Relaxed surfaces of Ta2C4NaFMo2 (P4/nmm)

Miller indices refer to the conventional cell with roughly a = 3.1 Å, c = 22.8 Å. A slab's termination, or an adsorbate's site, needn't be the most stable one. Unless it was free, the lattice is the bulk crystal's, which may come from another functional.

A (001) slab (16 C, 4 F, 8 Mo, 4 Na and 8 Ta atoms), relaxed in r2SCAN with the first 28 atoms held:
40
Lattice="3.1016 0 0 0 6.2032 0 0 0 37.96" pbc="T T F"
C 0.775 0.775 11.93
C 0.775 3.877 11.93
Mo 2.326 2.326 12.014
Mo 2.326 5.428 12.014
Ta 0.775 0.775 14.13
Ta 0.775 3.877 14.13
C 2.326 2.326 14.215
C 2.326 5.428 14.215
C 0.775 0.775 16.402
C 0.775 3.877 16.402
Ta 2.326 2.326 16.486
Ta 2.326 5.428 16.486
Mo 0.775 0.775 18.603
Mo 0.775 3.877 18.603
C 2.326 2.326 18.687
C 2.326 5.428 18.687
C 0.775 0.775 20.887
Ta 2.326 2.326 20.922
C 0.775 3.877 20.887
Ta 2.326 5.428 20.922
Mo 0.775 0.775 23.002
Mo 0.775 3.877 23.002
C 2.326 2.326 23.167
C 2.326 5.428 23.167
F 0.775 0.775 25.643
F 0.775 3.877 25.643
Na 2.326 2.326 25.682
Na 2.326 5.428 25.682
C 0.775 3.877 7.337
Mo 2.326 2.527 7.72
Mo 2.326 5.227 7.72
C 2.326 2.313 9.722
C 2.326 5.441 9.722
Ta 0.775 3.877 9.786
Ta 0.775 0.775 9.87
F 2.326 2.335 27.928
F 2.326 5.419 27.928
Na 0.775 3.877 28.136
Na 0.775 0.775 28.213
C 0.775 0.775 31.034

A (001) slab (8 C, 2 F, 4 Mo, 2 Na and 4 Ta atoms), relaxed in r2SCAN with the first 12 atoms held:
20
Lattice="3.1016 0 0 0 3.1016 0 0 0 35.4834" pbc="T T F"
C 0.775 0.775 12.317
Mo 2.326 2.326 12.482
Ta 0.775 0.775 14.562
C 2.326 2.326 14.596
C 0.775 0.775 16.797
Mo 2.326 2.326 16.881
Ta 0.775 0.775 18.997
C 2.326 2.326 19.081
C 0.775 0.775 21.269
Ta 2.326 2.326 21.353
Mo 0.775 0.775 23.47
C 2.326 2.326 23.554
F 0.775 0.775 7.472
Na 2.326 2.326 7.495
Na 0.775 0.775 9.806
F 2.326 2.326 9.842
C 0.775 0.775 25.76
Ta 2.326 2.326 25.776
Mo 0.775 0.775 27.849
C 2.326 2.326 28.068

A (115) slab (48 C, 12 F, 24 Mo, 12 Na and 24 Ta atoms), relaxed in r2SCAN with the first 74 atoms held:
120
Lattice="4.3863 0 0 2.1932 25.5346 0 0 0 31.662" pbc="T T F"
Mo 4.386 22.388 12.24
Ta 2.193 17.407 12.299
C 4.386 17.483 12.336
C 2.193 22.464 12.276
C 2.193 12.491 12.39
Ta 4.386 12.459 12.375
Ta 2.193 24.482 13.235
C 4.386 24.451 13.22
Na 2.193 4.188 13.299
F 4.386 4.153 13.282
C 4.386 14.478 13.335
C 2.193 19.458 13.275
Ta 4.386 19.535 13.311
C 2.193 9.49 13.392
Mo 2.193 14.554 13.371
Mo 4.386 9.639 13.463
Mo 2.193 0.826 14.129
C 4.386 0.975 14.199
Mo 2.193 21.446 14.22
F 2.193 6.312 14.309
Na 4.386 6.276 14.292
C 2.193 16.541 14.316
Ta 4.386 16.465 14.28
C 4.386 21.522 14.256
Ta 2.193 11.518 14.356
C 4.386 11.549 14.371
C 2.193 23.509 15.201
Ta 4.386 23.54 15.216
F 2.193 3.211 15.263
Na 4.386 3.247 15.28
C 2.193 13.536 15.316
C 4.386 18.517 15.256
Ta 2.193 18.593 15.292
C 4.386 8.548 15.372
Mo 2.193 8.697 15.443
Mo 4.386 13.612 15.352
Mo 2.193 25.419 16.109
C 2.193 0.033 16.18
Mo 4.386 20.504 16.201
C 2.193 20.58 16.237
Na 2.193 5.335 16.273
F 4.386 5.37 16.29
Ta 4.386 10.576 16.337
Ta 2.193 15.523 16.261
C 4.386 15.599 16.297
C 2.193 10.607 16.351
F 4.386 2.269 17.244
C 2.193 17.575 17.236
Ta 2.193 22.598 17.197
C 4.386 22.567 17.182
Na 2.193 2.305 17.26
C 4.386 12.594 17.296
Mo 2.193 12.67 17.332
Ta 4.386 17.651 17.273
C 2.193 7.607 17.353
Mo 4.386 7.755 17.424
Mo 4.386 24.477 18.09
Ta 4.386 14.581 18.241
Mo 2.193 19.562 18.181
C 4.386 19.638 18.217
C 2.193 24.626 18.161
F 2.193 4.428 18.27
Na 4.386 4.393 18.253
Ta 2.193 9.634 18.317
C 4.386 9.665 18.332
C 2.193 14.657 18.278
F 2.193 1.328 19.224
Na 4.386 1.363 19.241
C 4.386 16.633 19.217
C 2.193 21.625 19.162
Ta 4.386 21.656 19.177
C 2.193 11.652 19.277
Mo 4.386 11.728 19.313
Ta 2.193 16.709 19.253
C 4.386 12.466 7.578
Mo 2.193 12.525 7.874
C 2.193 14.458 8.442
Ta 4.386 14.455 8.588
C 4.386 16.53 9.208
C 2.193 11.376 9.488
Mo 2.193 16.315 9.503
Mo 4.386 11.503 9.695
C 2.193 18.457 10.292
C 4.386 13.5 10.411
Ta 4.386 18.365 10.437
Ta 2.193 13.451 10.485
C 4.386 20.481 11.187
C 2.193 15.463 11.32
C 4.386 10.32 11.447
Ta 2.193 20.393 11.399
Mo 2.193 10.58 11.543
Mo 4.386 15.494 11.486
Mo 2.193 23.56 20.043
Mo 4.386 18.633 20.064
C 4.386 23.704 20.101
Ta 2.193 13.721 20.151
C 2.193 18.644 20.226
F 4.386 3.372 20.307
Na 2.193 3.486 20.297
C 4.386 13.633 20.367
Ta 4.386 15.739 21.111
Ta 2.193 20.655 21.069
F 4.386 0.203 21.199
Na 2.193 0.387 21.234
C 4.386 20.612 21.151
C 2.193 15.65 21.261
Mo 4.386 22.637 21.929
Mo 2.193 17.771 22.036
C 2.193 22.643 22.104
F 2.193 2.364 22.317
Na 4.386 2.4 22.32
C 4.386 17.56 22.349
Ta 4.386 19.626 22.96
C 2.193 19.615 23.104
F 4.386 24.698 23.111
Na 2.193 24.82 23.315
Mo 2.193 21.501 23.731
C 4.386 21.568 24.051
Na 2.193 1.239 24.279
F 4.386 1.266 24.255

A (103) slab (32 C, 8 F, 16 Mo, 8 Na and 16 Ta atoms), relaxed in r2SCAN with the first 52 atoms held:
80
Lattice="3.1016 0 0 0 24.8665 0 0 0 31.1693" pbc="T T F"
C 2.326 12.066 11.703
Mo 0.775 16.879 11.972
C 2.326 21.529 12.176
Ta 0.775 1.434 12.429
Ta 2.326 14.148 12.543
F 2.326 6.392 12.758
C 0.775 18.92 12.796
Mo 2.326 23.569 13
Mo 0.775 11.639 13.203
C 0.775 3.515 13.269
C 2.326 16.221 13.379
Na 2.326 8.573 13.638
Ta 0.775 21.027 13.646
C 2.326 0.821 13.854
C 0.775 13.6 13.994
Na 0.775 5.848 14.211
Ta 2.326 18.261 14.202
C 0.775 23.067 14.469
Mo 2.326 2.783 14.646
C 2.326 10.906 14.579
Mo 0.775 15.718 14.849
F 0.775 8.029 15.09
C 2.326 20.368 15.053
Ta 0.775 0.273 15.306
Ta 2.326 12.988 15.419
F 2.326 5.232 15.634
C 0.775 17.759 15.672
Mo 2.326 22.409 15.876
C 0.775 2.355 16.146
Mo 0.775 10.478 16.079
C 2.326 15.06 16.255
Na 2.326 7.412 16.514
Ta 0.775 19.866 16.522
C 2.326 24.527 16.731
C 0.775 12.44 16.87
Na 0.775 4.688 17.087
Ta 2.326 17.101 17.079
C 0.775 21.906 17.346
Mo 2.326 1.622 17.522
C 2.326 9.745 17.455
Mo 0.775 14.558 17.725
C 2.326 19.207 17.929
F 0.775 6.868 17.967
Ta 0.775 23.979 18.182
Ta 2.326 11.827 18.295
F 2.326 4.071 18.51
C 0.775 16.599 18.548
Mo 2.326 21.248 18.752
C 0.775 1.194 19.022
C 2.326 13.9 19.132
Na 2.326 6.252 19.39
Ta 0.775 18.705 19.399
Mo 0.775 14.173 7.84
C 0.775 16.099 8.27
C 2.326 13.355 8.808
Mo 0.775 17.951 9.3
Ta 2.326 15.493 9.744
C 0.775 20.133 9.885
Mo 0.775 12.85 10.465
C 2.326 17.501 10.502
Ta 0.775 22.113 10.896
C 0.775 14.787 11.148
Ta 2.326 19.543 11.231
C 0.775 24.239 11.538
C 2.326 23.327 19.57
Ta 2.326 16.094 19.847
Na 0.775 3.573 20.089
C 0.775 20.662 20.231
Mo 2.326 0.467 20.28
C 2.326 18.028 20.843
F 0.775 5.635 20.885
Ta 0.775 22.652 20.977
F 2.326 2.446 21.329
Mo 2.326 20.152 21.405
C 0.775 24.743 21.989
Na 2.326 5.342 22.531
C 2.326 22.023 22.459
Mo 2.326 23.921 22.926
Na 0.775 2.312 22.978
F 0.775 4.295 23.509

A (113) slab (40 C, 10 F, 20 Mo, 10 Na and 20 Ta atoms), relaxed in r2SCAN with the first 44 atoms held:
100
Lattice="4.3863 0 0 2.1932 23.9803 0 0 0 27.6481" pbc="T T F"
Mo 2.193 4.691 11.717
C 4.386 12.512 11.668
Mo 2.193 12.671 11.713
C 4.386 4.849 11.762
C 2.193 21.722 12.015
Ta 4.386 21.804 12.038
C 2.193 14.704 12.293
Ta 4.386 14.671 12.284
F 2.193 7.23 12.442
Na 4.386 7.268 12.452
Mo 2.193 23.839 12.619
C 4.386 23.92 12.642
C 4.386 16.82 12.897
Mo 2.193 16.901 12.92
Na 2.193 9.491 13.087
F 4.386 9.529 13.097
C 4.386 2.055 13.246
Ta 2.193 2.088 13.255
Ta 4.386 18.936 13.501
C 2.193 19.017 13.524
Mo 4.386 4.089 13.826
C 2.193 11.911 13.777
Mo 4.386 12.069 13.822
C 2.193 4.247 13.871
C 4.386 21.121 14.124
Ta 2.193 21.202 14.147
Ta 2.193 14.069 14.393
C 4.386 14.103 14.402
F 4.386 6.629 14.551
Na 2.193 6.666 14.561
Mo 4.386 23.237 14.728
C 2.193 23.318 14.751
C 2.193 16.218 15.006
Mo 4.386 16.299 15.029
F 2.193 8.927 15.206
Na 4.386 8.89 15.196
C 2.193 1.453 15.355
Ta 4.386 1.487 15.364
Ta 2.193 18.334 15.61
C 4.386 18.416 15.633
Mo 2.193 3.487 15.935
C 4.386 11.309 15.886
Mo 2.193 11.467 15.931
C 4.386 3.645 15.98
C 4.386 13.938 7.557
Mo 2.193 14.064 7.817
C 2.193 16.05 8.068
Ta 4.386 16.085 8.226
C 4.386 18.211 8.513
Mo 2.193 18.04 8.855
C 2.193 20.301 9.248
Ta 4.386 20.215 9.383
C 2.193 13.167 9.606
Mo 4.386 13.356 9.706
C 4.386 22.412 9.856
Ta 2.193 22.407 10.03
Na 2.193 8.028 10.238
Ta 2.193 15.362 10.249
C 4.386 15.407 10.186
C 4.386 0.609 10.343
F 4.386 8.112 10.311
Mo 2.193 0.561 10.711
C 2.193 17.48 10.796
Na 4.386 10.176 10.877
Mo 4.386 17.57 10.865
F 2.193 10.355 11.029
C 2.193 2.783 11.054
Ta 4.386 2.587 11.209
Ta 2.193 19.593 11.405
C 4.386 19.68 11.393
Ta 4.386 20.547 16.24
C 2.193 20.457 16.254
Ta 4.386 13.573 16.438
F 2.193 5.783 16.65
C 2.193 13.373 16.594
Na 4.386 5.998 16.694
Mo 2.193 22.575 16.787
C 4.386 22.654 16.849
Mo 2.193 15.598 16.937
C 4.386 15.548 17.314
Ta 2.193 0.8 17.4
F 4.386 8.057 17.4
C 4.386 0.768 17.46
Na 2.193 8.317 17.453
Ta 4.386 17.729 17.618
C 2.193 17.727 17.792
Mo 4.386 2.891 17.943
C 2.193 2.936 18.067
Ta 2.193 19.921 18.264
C 4.386 19.837 18.398
F 4.386 5.09 18.754
Mo 4.386 22.091 18.785
Na 2.193 5.295 18.905
C 2.193 21.924 19.134
Ta 4.386 0.074 19.412
F 2.193 7.393 19.504
Na 4.386 7.395 19.541
C 2.193 0.094 19.571
Mo 2.193 2.053 19.872
C 4.386 2.176 20.165
